Relaxed structures from a DFT study of Al(N(CH3)2)2(Me-amd) adsorbed on Al/Co-terminated CoAl(110)

They can include metastable forms and reference structures, such as a clean host or a free molecule. Learned potentials proposed many of the starting structures, and made any amorphous part.

A slab (Al57C8Co56H21N4), relaxed in rev-vdW-DF2 with the first 56 atoms held:
146
Lattice="13.9062 0 0 -4.6354 11.472 0 0 0 25" pbc="T T F"
Al 0 0 6
Al 6.953 0 6
Co 4.635 0.819 6
Co 11.589 0.819 6
Al 2.318 1.639 6
Al 9.271 1.639 6
Co 0 2.458 6
Co 6.953 2.458 6
Al 4.635 3.278 6
Al 11.589 3.278 6
Co 2.318 4.097 6
Co 9.271 4.097 6
Al 0 4.917 6
Al 6.953 4.917 6
Co -2.318 5.736 6
Co 4.635 5.736 6
Al 2.318 6.555 6
Al 9.271 6.555 6
Co 0 7.375 6
Co 6.953 7.375 6
Al -2.318 8.194 6
Al 4.635 8.194 6
Co 2.318 9.014 6
Co 9.271 9.014 6
Al 0 9.833 6
Al 6.953 9.833 6
Co -2.318 10.653 6
Co 4.635 10.653 6
Al 3.477 0 8.007
Al 10.43 0 8.007
Co 1.159 0.819 8.007
Co 8.112 0.819 8.007
Al 5.794 1.639 8.007
Al 12.747 1.639 8.007
Co 3.477 2.458 8.007
Co 10.43 2.458 8.007
Al 1.159 3.278 8.007
Al 8.112 3.278 8.007
Co -1.159 4.097 8.007
Co 5.794 4.097 8.007
Al 3.477 4.917 8.007
Al 10.43 4.917 8.007
Co 1.159 5.736 8.007
Co 8.112 5.736 8.007
Al -1.159 6.555 8.007
Al 5.794 6.555 8.007
Co 3.477 7.375 8.007
Co 10.43 7.375 8.007
Al 1.159 8.194 8.007
Al 8.112 8.194 8.007
Co -1.159 9.014 8.007
Co 5.794 9.014 8.007
Al -3.477 9.833 8.007
Al 3.477 9.833 8.007
Co 1.159 10.653 8.007
Co 8.112 10.653 8.007
Al 0.013 0.013 10.038
Co 4.636 0.821 9.983
Co 11.592 0.808 9.983
Al 9.268 1.63 10.001
Co 0.014 2.447 10.002
Co 6.949 2.452 9.986
Al 4.635 3.275 10.004
Al 11.586 3.274 10.007
Co 2.323 4.097 9.984
Co 9.258 4.099 9.99
Al 0.002 4.924 10.006
Al 6.941 4.91 10.014
Co 4.631 5.733 9.987
Co -2.325 5.754 10.001
Al 2.317 6.557 10.017
Al 9.272 6.564 10.024
Co -0.002 7.377 9.996
Co 6.975 7.377 10.027
Al -2.322 8.185 10.041
Al 4.641 8.192 10.013
Co 2.323 9.01 9.995
Co 9.259 9.008 10.011
Al 0.009 9.83 10.006
Al 6.949 9.832 10.02
Co 4.636 10.646 9.994
Co -2.32 10.672 9.989
Al 2.32 11.467 10.016
Al 2.313 1.637 10.059
Co 8.131 0.804 11.935
Co 10.404 2.423 11.926
Co 3.517 2.479 11.945
Co -1.126 4.092 11.923
Co 5.768 4.071 11.934
Co 1.153 5.737 11.94
Co 8.132 5.684 11.934
Co 3.481 7.377 11.939
Co -1.127 9.031 11.937
Co 5.799 8.997 11.95
Co 1.166 10.637 11.939
Al 12.703 1.648 12.039
Al 10.48 4.833 12.045
Al -3.434 9.816 11.978
Co 8.143 10.671 11.966
Al 3.509 0.004 12.056
Al 5.816 1.616 12.131
Al 8.097 3.242 12.094
Al 1.184 3.297 12.061
Al 3.473 4.931 12.133
Al 5.784 6.547 12.072
Al -1.16 6.56 12.126
Co 10.385 7.281 12.053
Al 1.171 8.186 12.143
Al 3.482 9.827 12.134
Al 5.811 11.443 12.121
Co 1.143 0.823 12.205
Al 8.116 8.305 12.276
H 7.817 5.9 13.659
N 9.244 7.547 13.794
Al 8.971 10.921 14.19
N 1.039 0.888 14.313
C 8.643 6.305 14.331
H 3.051 1.532 14.541
H -0.454 2.419 14.489
H 9.358 5.502 14.553
H -1.803 11.233 14.607
H 10.421 0.626 14.823
H 1.205 2.964 14.797
C 10.025 8.139 14.787
C 2.385 0.724 14.896
C 0.505 2.117 14.933
H 11.165 6.324 15.031
H 6.054 9.629 14.979
N 9.915 9.412 15.105
H 8.055 6.528 15.245
H 11.772 1.681 15.292
N 7.574 11.078 15.422
C 11.291 0.721 15.518
C 10.939 7.242 15.584
C 6.853 9.852 15.727
H -2.019 7.757 15.787
H 7.529 8.985 15.752
H 2.351 0.784 16.001
H 0.359 1.967 16.022
H -2.284 9.851 16.346
C -3.384 9.817 16.384
H 10.862 0.784 16.539
H 10.494 6.972 16.557
H -3.765 10.81 16.643
H 6.359 9.929 16.715
H -3.684 9.128 17.187

A slab (Al57C8Co56H21N4), relaxed in rev-vdW-DF2 with the first 56 atoms held:
146
Lattice="13.9062 0 0 -4.6354 11.472 0 0 0 25" pbc="T T F"
Al 0 0 6
Al 6.953 0 6
Co 4.635 0.819 6
Co 11.589 0.819 6
Al 2.318 1.639 6
Al 9.271 1.639 6
Co 0 2.458 6
Co 6.953 2.458 6
Al 4.635 3.278 6
Al 11.589 3.278 6
Co 2.318 4.097 6
Co 9.271 4.097 6
Al 0 4.917 6
Al 6.953 4.917 6
Co -2.318 5.736 6
Co 4.635 5.736 6
Al 2.318 6.555 6
Al 9.271 6.555 6
Co 0 7.375 6
Co 6.953 7.375 6
Al -2.318 8.194 6
Al 4.635 8.194 6
Co 2.318 9.014 6
Co 9.271 9.014 6
Al 0 9.833 6
Al 6.953 9.833 6
Co -2.318 10.653 6
Co 4.635 10.653 6
Al 3.477 0 8.007
Al 10.43 0 8.007
Co 1.159 0.819 8.007
Co 8.112 0.819 8.007
Al 5.794 1.639 8.007
Al 12.747 1.639 8.007
Co 3.477 2.458 8.007
Co 10.43 2.458 8.007
Al 1.159 3.278 8.007
Al 8.112 3.278 8.007
Co -1.159 4.097 8.007
Co 5.794 4.097 8.007
Al 3.477 4.917 8.007
Al 10.43 4.917 8.007
Co 1.159 5.736 8.007
Co 8.112 5.736 8.007
Al -1.159 6.555 8.007
Al 5.794 6.555 8.007
Co 3.477 7.375 8.007
Co 10.43 7.375 8.007
Al 1.159 8.194 8.007
Al 8.112 8.194 8.007
Co -1.159 9.014 8.007
Co 5.794 9.014 8.007
Al -3.477 9.833 8.007
Al 3.477 9.833 8.007
Co 1.159 10.653 8.007
Co 8.112 10.653 8.007
Al 0.005 0 10.004
Al 6.96 -0.001 10.004
Co 4.628 0.808 10.025
Co 11.588 0.819 9.986
Al 2.326 1.639 10.007
Al 9.277 1.634 10.005
Co 0.001 2.466 9.982
Co 6.961 2.458 9.98
Al 4.639 3.28 10.002
Al 11.595 3.274 10.01
Co 2.319 4.099 9.985
Co 9.266 4.095 9.982
Al 0.002 4.922 10.008
Al 6.945 4.91 10.006
Co 4.634 5.737 9.993
Co -2.327 5.758 10.003
Al 2.312 6.554 10.015
Al 9.273 6.561 10.036
Co -0.009 7.383 9.985
Co 6.951 7.366 9.99
Al 4.633 8.19 10.015
Co 2.317 9.01 9.995
Co 9.287 9.009 10.036
Al 0.005 9.841 10.007
Al 6.947 9.829 10.001
Co -2.313 10.648 10.046
Co 4.639 10.648 9.991
Al -2.337 8.193 10.073
Co 1.18 0.818 11.9
Co 8.133 0.809 11.923
Co 10.43 2.433 11.933
Co 3.495 2.473 11.917
Co -1.136 4.107 11.933
Co 5.79 4.097 11.936
Co 1.158 5.725 11.935
Co 8.087 5.696 11.92
Co 3.467 7.369 11.94
Co 5.793 9.008 11.941
Co 1.196 10.635 11.919
Co 8.1 10.645 11.9
Al 10.458 4.854 12.024
Co -1.111 9.039 11.953
Al 12.757 1.642 12.093
Al 5.817 1.656 12.063
Al 8.11 3.249 12.109
Al 1.172 3.268 12.112
Al 3.475 4.915 12.134
Al -1.148 6.587 12.11
Al 5.78 6.551 12.135
Co 10.378 7.302 12.137
Al 1.146 8.176 12.136
Al 8.071 8.196 12.06
Al 3.494 9.819 12.115
Al 5.804 11.46 12.134
Al -3.468 9.818 12.283
Al 3.517 0.04 12.399
H 8.752 5.653 14.117
N 9.975 7.366 14.093
H 1.135 10.502 14.23
Al -1.431 9.476 14.259
N -3.528 9.649 14.341
H 0.592 0.209 14.358
N -0.822 11.347 14.467
H 5.751 0.758 14.692
H 10.428 5.376 14.67
C 9.586 6.089 14.704
H -0.699 6.648 14.754
C 0.605 11.261 14.844
H 2.23 1.239 14.894
C 10.014 8.417 14.879
C -4.141 10.812 15.026
H 3.855 1.895 15.103
C 3.235 0.991 15.244
H 8.686 10.648 15.176
H 9.241 6.176 15.741
N -0.982 8.499 15.734
C -0.654 7.092 15.762
H 0.727 10.977 15.905
H -3.667 11.052 15.989
H 0.37 6.908 16.15
H 3.204 0.767 16.327
H -1.351 6.513 16.411
C 9.697 8.343 16.352
H 8.621 8.176 16.523
H 10.251 7.523 16.827
H 9.98 9.267 16.862
H -1.16 10.149 17.045
C -0.869 9.087 17.052
H 0.166 9.027 17.453
H -1.52 8.573 17.793

A slab (Al57C8Co56H21N4), relaxed in rev-vdW-DF2 with the first 56 atoms held:
146
Lattice="13.9062 0 0 -4.6354 11.472 0 0 0 25" pbc="T T F"
Al 0 0 6
Al 6.953 0 6
Co 4.635 0.819 6
Co 11.589 0.819 6
Al 2.318 1.639 6
Al 9.271 1.639 6
Co 0 2.458 6
Co 6.953 2.458 6
Al 4.635 3.278 6
Al 11.589 3.278 6
Co 2.318 4.097 6
Co 9.271 4.097 6
Al 0 4.917 6
Al 6.953 4.917 6
Co -2.318 5.736 6
Co 4.635 5.736 6
Al 2.318 6.555 6
Al 9.271 6.555 6
Co 0 7.375 6
Co 6.953 7.375 6
Al -2.318 8.194 6
Al 4.635 8.194 6
Co 2.318 9.014 6
Co 9.271 9.014 6
Al 0 9.833 6
Al 6.953 9.833 6
Co -2.318 10.653 6
Co 4.635 10.653 6
Al 3.477 0 8.007
Al 10.43 0 8.007
Co 1.159 0.819 8.007
Co 8.112 0.819 8.007
Al 5.794 1.639 8.007
Al 12.747 1.639 8.007
Co 3.477 2.458 8.007
Co 10.43 2.458 8.007
Al 1.159 3.278 8.007
Al 8.112 3.278 8.007
Co -1.159 4.097 8.007
Co 5.794 4.097 8.007
Al 3.477 4.917 8.007
Al 10.43 4.917 8.007
Co 1.159 5.736 8.007
Co 8.112 5.736 8.007
Al -1.159 6.555 8.007
Al 5.794 6.555 8.007
Co 3.477 7.375 8.007
Co 10.43 7.375 8.007
Al 1.159 8.194 8.007
Al 8.112 8.194 8.007
Co -1.159 9.014 8.007
Co 5.794 9.014 8.007
Al -3.477 9.833 8.007
Al 3.477 9.833 8.007
Co 1.159 10.653 8.007
Co 8.112 10.653 8.007
Al 6.958 0.003 10.009
Co 11.601 0.797 9.999
Co 4.628 0.851 10.007
Al 9.261 1.639 10.009
Co 0.029 2.439 10.02
Co 6.943 2.461 9.996
Al 4.627 3.279 10.05
Al 11.583 3.282 10.002
Co 2.313 4.076 10.03
Co 9.264 4.094 9.992
Al -0.005 4.921 10.008
Al 6.953 4.915 10.012
Co 4.648 5.74 9.973
Co 11.584 5.732 9.99
Al 9.266 6.545 10.008
Al 2.321 6.563 9.997
Co 0.002 7.376 9.984
Co 6.95 7.379 9.986
Al -2.314 8.179 9.998
Al 4.64 8.199 10.011
Co 2.327 9.017 9.99
Co 9.251 9.02 9.991
Al 0.015 9.825 9.996
Co -2.324 10.658 9.981
Co 4.641 10.651 9.987
Al 2.317 1.643 10.061
Al 6.963 9.839 10.066
Al 9.263 11.458 10.071
Co 8.101 0.817 11.94
Co 10.409 2.462 11.921
Co -1.176 4.122 11.928
Co 8.105 5.727 11.94
Co 1.165 5.759 11.905
Co 3.48 7.388 11.93
Co 10.421 7.356 11.922
Co -1.143 8.993 11.908
Co 1.182 10.651 11.925
Al 12.707 1.691 11.988
Co 5.815 4.112 11.951
Al 3.508 4.959 12.004
Co 5.771 9.005 11.952
Al -3.46 9.764 11.992
Al -1.093 11.41 11.984
Al 10.399 0.009 12.071
Co 1.196 0.752 12.075
Al 5.806 1.646 12.122
Al 8.114 3.272 12.143
Al 10.416 4.913 12.134
Al -1.159 6.56 12.128
Al 5.795 6.56 12.135
Al 1.167 8.2 12.132
Al 8.099 8.165 12.071
Al 3.471 9.835 12.142
Co 3.421 2.397 12.162
Al 1.096 3.309 12.193
Co 8.116 10.666 12.26
N 2.288 2.979 13.757
N 1.945 0.62 14.058
C 2.839 1.748 14.094
Al 0.001 0.772 14.192
H -1.013 3.657 14.441
H 1.921 4.959 14.361
H -1.19 10.557 14.397
N 8.209 10.642 14.382
H 9.515 8.944 14.538
H -2.86 10.062 14.619
H 11.202 0.515 14.7
C 2.469 4.077 14.73
H 6.152 10.246 14.783
C -2.175 10.903 14.769
H 3.521 4.366 14.881
H 7.819 8.624 14.924
H 4.6 2.579 15.008
C 8.625 9.377 15.014
C 6.921 10.999 15.031
H 4.524 0.82 15.107
C 3.919 1.733 15.156
N -0.373 1.96 15.521
C -0.994 3.263 15.474
H 2.027 3.767 15.691
H 11.86 3.247 15.834
H -2.093 11.107 15.85
H -0.446 3.998 16.103
H 8.826 9.524 16.093
H 7.039 11.03 16.13
H 3.478 1.802 16.168
H 0.174 0.46 16.918
C -0.281 1.466 16.883
H 12.635 1.397 17.382
H 0.347 2.13 17.515

A slab (Al57C8Co56H21N4), relaxed in rev-vdW-DF2 with the first 56 atoms held:
146
Lattice="13.9062 0 0 -4.6354 11.472 0 0 0 25" pbc="T T F"
Al 0 0 6
Al 6.953 0 6
Co 4.635 0.819 6
Co 11.589 0.819 6
Al 2.318 1.639 6
Al 9.271 1.639 6
Co 0 2.458 6
Co 6.953 2.458 6
Al 4.635 3.278 6
Al 11.589 3.278 6
Co 2.318 4.097 6
Co 9.271 4.097 6
Al 0 4.917 6
Al 6.953 4.917 6
Co -2.318 5.736 6
Co 4.635 5.736 6
Al 2.318 6.555 6
Al 9.271 6.555 6
Co 0 7.375 6
Co 6.953 7.375 6
Al -2.318 8.194 6
Al 4.635 8.194 6
Co 2.318 9.014 6
Co 9.271 9.014 6
Al 0 9.833 6
Al 6.953 9.833 6
Co -2.318 10.653 6
Co 4.635 10.653 6
Al 3.477 0 8.007
Al 10.43 0 8.007
Co 1.159 0.819 8.007
Co 8.112 0.819 8.007
Al 5.794 1.639 8.007
Al 12.747 1.639 8.007
Co 3.477 2.458 8.007
Co 10.43 2.458 8.007
Al 1.159 3.278 8.007
Al 8.112 3.278 8.007
Co -1.159 4.097 8.007
Co 5.794 4.097 8.007
Al 3.477 4.917 8.007
Al 10.43 4.917 8.007
Co 1.159 5.736 8.007
Co 8.112 5.736 8.007
Al -1.159 6.555 8.007
Al 5.794 6.555 8.007
Co 3.477 7.375 8.007
Co 10.43 7.375 8.007
Al 1.159 8.194 8.007
Al 8.112 8.194 8.007
Co -1.159 9.014 8.007
Co 5.794 9.014 8.007
Al -3.477 9.833 8.007
Al 3.477 9.833 8.007
Co 1.159 10.653 8.007
Co 8.112 10.653 8.007
Al 0.001 0.001 10.009
Al 6.95 0 10.01
Co 4.622 0.807 10.014
Co 11.59 0.816 9.998
Al 2.315 1.637 10.026
Al 9.272 1.639 10.015
Co 0.014 2.469 10.01
Co 6.958 2.46 9.992
Al 4.638 3.279 9.997
Al 11.591 3.278 10.009
Co 2.302 4.089 10.015
Co 9.272 4.097 9.996
Al 0 4.917 10.01
Al 6.956 4.917 10.014
Co -2.321 5.742 9.988
Co 4.64 5.738 9.99
Al 2.319 6.552 10.009
Al 9.271 6.556 10.015
Co 0.001 7.374 9.983
Co 6.951 7.374 9.994
Al -2.319 8.199 10.008
Al 4.633 8.194 10.011
Co 2.319 9.01 9.988
Co 9.267 9.017 9.998
Al -0.001 9.833 10.009
Al 6.949 9.832 10.018
Co -2.304 10.663 10.01
Co 4.632 10.651 9.993
Co 8.11 0.819 11.937
Co 3.488 2.467 11.901
Co 10.437 2.459 11.936
Co -1.152 4.101 11.918
Co 5.795 4.094 11.93
Co 1.157 5.723 11.922
Co 8.114 5.733 11.941
Co 3.478 7.379 11.937
Co 10.431 7.382 11.936
Co -1.153 9.021 11.918
Co 5.78 9.006 11.935
Co 1.141 10.653 11.922
Co 8.112 10.653 11.944
Co 1.161 0.822 11.955
Al 10.42 0.002 12.109
Al 5.795 1.636 12.087
Al 12.77 1.643 12.095
Al 8.115 3.275 12.134
Al 3.477 4.92 12.086
Al 10.437 4.92 12.125
Al 5.792 6.548 12.132
Al -1.156 6.562 12.11
Al 1.159 8.185 12.113
Al 8.11 8.186 12.108
Al 3.46 9.836 12.128
Al -3.466 9.854 12.095
Al 3.449 0.009 12.48
Al 1.157 3.251 12.479
H 8.131 10.674 14.082
N 3.283 0.125 14.505
Al 1.546 1.097 14.546
N 1.212 3.058 14.504
H 4.512 1.854 14.719
H -0.898 2.811 14.719
H 3.252 3.638 14.718
H -2.291 9.692 14.719
H 5.361 0.306 14.94
H 2.077 4.957 14.937
H -0.308 4.466 15.003
H -0.534 9.695 15.005
C 4.412 0.839 15.136
C 2.262 3.884 15.134
C -0.074 3.397 15.154
C -1.463 10.273 15.155
C 8.264 10.77 15.182
N 0.15 0.113 15.44
H 8.361 9.741 15.574
H 7.327 11.21 15.571
H 4.27 0.911 16.226
H -0.025 3.19 16.239
H 2.281 3.728 16.225
H -1.644 10.389 16.239
C 0.553 0.399 16.693
N 1.632 1.159 16.695
H 3.129 2.218 17.692
H 12.687 0.241 17.887
C 2.254 1.598 17.925
H 9.055 10.26 17.879
C 9.094 11.36 17.899
H 2.611 0.757 18.548
H 1.578 2.214 18.549
H 0.294 0.208 18.834
